Relaxed crystal structures

ZnGaSbTe (R3m), relaxed in r2SCAN+rVV10:
{"group": "R3m", "cell": {"a": 4.308, "c": 42.326}, "sites": [["Ga", "3a", 0, 0, 0], ["Sb", "3a", 0, 0, 0.0631], ["Zn", "3a", 0, 0, 0.2512], ["Sb", "3a", 0, 0, 0.3128], ["Zn", "3a", 0, 0, 0.5012], ["Te", "3a", 0, 0, 0.5625], ["Ga", "3a", 0, 0, 0.7498], ["Te", "3a", 0, 0, 0.813]]}

MgGaSbTe (P3m1), relaxed in r2SCAN+rVV10:
{"group": "P3m1", "cell": {"a": 4.401, "c": 22.058}, "sites": [["Ga", "1a", 0, 0, 0], ["Sb", "1a", 0, 0, 0.1214], ["Ga", "1b", "1/3", "2/3", 0.1587], ["Sb", "1b", "1/3", "2/3", 0.2802], ["Ga", "1c", "2/3", "1/3", 0.317], ["Te", "1c", "2/3", "1/3", 0.4391], ["Mg", "1a", 0, 0, 0.4874], ["Te", "1a", 0, 0, 0.6118], ["Mg", "1b", "1/3", "2/3", 0.661], ["Te", "1b", "1/3", "2/3", 0.7852], ["Mg", "1c", "2/3", "1/3", 0.8347], ["Sb", "1c", "2/3", "1/3", 0.962]]}

MgGaSbTe (Pmm2), relaxed in r2SCAN+rVV10:
{"group": "Pmm2", "cell": {"a": 4.398, "b": 22.471, "c": 6.241}, "sites": [["Ga", "1a", 0, 0, 0], ["Sb", "1c", 0.5, 0, 0.2461], ["Ga", "2h", 0.5, 0.0952, 0.4971], ["Sb", "2g", 0, 0.0948, 0.7427], ["Ga", "2g", 0, 0.1848, 0.0172], ["Sb", "2h", 0.5, 0.1913, 0.2539], ["Mg", "2h", 0.5, 0.29, 0.5241], ["Te", "2g", 0, 0.2889, 0.7944], ["Mg", "2g", 0, 0.3944, 1.0343], ["Te", "2h", 0.5, 0.3962, 0.2987], ["Mg", "1d", 0.5, 0.5, 0.5363], ["Te", "1b", 0, 0.5, 0.801]]}

MgGaBiTe (Pmm2), relaxed in r2SCAN+rVV10:
{"group": "Pmm2", "cell": {"a": 4.49, "b": 22.659, "c": 6.381}, "sites": [["Ga", "1a", 0, 0, 0], ["Bi", "1c", 0.5, 0, 0.2493], ["Ga", "2h", 0.5, 0.0987, 0.4947], ["Bi", "2g", 0, 0.0976, 0.7445], ["Ga", "2g", 0, 0.1906, 0.0176], ["Bi", "2h", 0.5, 0.1984, 0.2597], ["Mg", "2h", 0.5, 0.2974, 0.5388], ["Te", "2g", 0, 0.2948, 0.7968], ["Mg", "2g", 0, 0.3974, 0.0435], ["Te", "2h", 0.5, 0.3995, 0.2978], ["Mg", "1d", 0.5, 0.5, 0.5453], ["Te", "1b", 0, 0.5, 0.8002]]}

MgGaBiTe (Pmm2), relaxed in r2SCAN+rVV10:
{"group": "Pmm2", "cell": {"a": 4.485, "b": 13.599, "c": 6.385}, "sites": [["Ga", "1a", 0, 0, 0], ["Bi", "1c", 0.5, 0, 0.2509], ["Ga", "2h", 0.5, 0.1536, 0.5292], ["Bi", "2g", 0, 0.1674, 0.7709], ["Mg", "2g", 0, 0.331, 0.0516], ["Te", "2h", 0.5, 0.3278, 0.3094], ["Mg", "1d", 0.5, 0.5, 0.5549], ["Te", "1b", 0, 0.5, 0.8089]]}

MgGaSbTe (R3m), relaxed in r2SCAN+rVV10:
{"group": "R3m", "cell": {"a": 4.267, "c": 83.769}, "sites": [["Ga", "3a", 0, 0, 0], ["Sb", "3a", 0, 0, 0.0314], ["Ga", "3a", 0, 0, 0.7089], ["Sb", "3a", 0, 0, 0.7403], ["Ga", "3a", 0, 0, 0.4179], ["Sb", "3a", 0, 0, 0.4493], ["Ga", "3a", 0, 0, 0.1267], ["Te", "3a", 0, 0, 0.1577], ["Mg", "3a", 0, 0, 0.5073], ["Te", "3a", 0, 0, 0.8633], ["Mg", "3a", 0, 0, 0.5484], ["Te", "3a", 0, 0, 0.2372], ["Mg", "3a", 0, 0, 0.589], ["Te", "3a", 0, 0, 0.9446], ["Mg", "3a", 0, 0, 0.6296], ["Sb", "3a", 0, 0, 0.3205]]}

MgGaSbTe (R3m), relaxed in r2SCAN+rVV10:
{"group": "R3m", "cell": {"a": 4.398, "c": 66.254}, "sites": [["Ga", "3a", 0, 0, 0], ["Sb", "3a", 0, 0, 0.0404], ["Ga", "3a", 0, 0, 0.3862], ["Sb", "3a", 0, 0, 0.4266], ["Ga", "3a", 0, 0, 0.7723], ["Te", "3a", 0, 0, 0.813], ["Mg", "3a", 0, 0, 0.4958], ["Te", "3a", 0, 0, 0.5372], ["Mg", "3a", 0, 0, 0.887], ["Te", "3a", 0, 0, 0.9284], ["Mg", "3a", 0, 0, 0.6115], ["Sb", "3a", 0, 0, 0.654]]}

ZnGaSbTe (P3m1), relaxed in r2SCAN+rVV10:
{"group": "P3m1", "cell": {"a": 4.31, "c": 21.146}, "sites": [["Ga", "1a", 0, 0, 0], ["Sb", "1a", 0, 0, 0.1262], ["Ga", "1b", "1/3", "2/3", 0.1671], ["Sb", "1b", "1/3", "2/3", 0.2935], ["Ga", "1c", "2/3", "1/3", 0.3337], ["Te", "1c", "2/3", "1/3", 0.4602], ["Zn", "1a", 0, 0, 0.5032], ["Te", "1a", 0, 0, 0.626], ["Zn", "1b", "1/3", "2/3", 0.6691], ["Te", "1b", "1/3", "2/3", 0.7919], ["Zn", "1c", "2/3", "1/3", 0.8358], ["Sb", "1c", "2/3", "1/3", 0.9591]]}
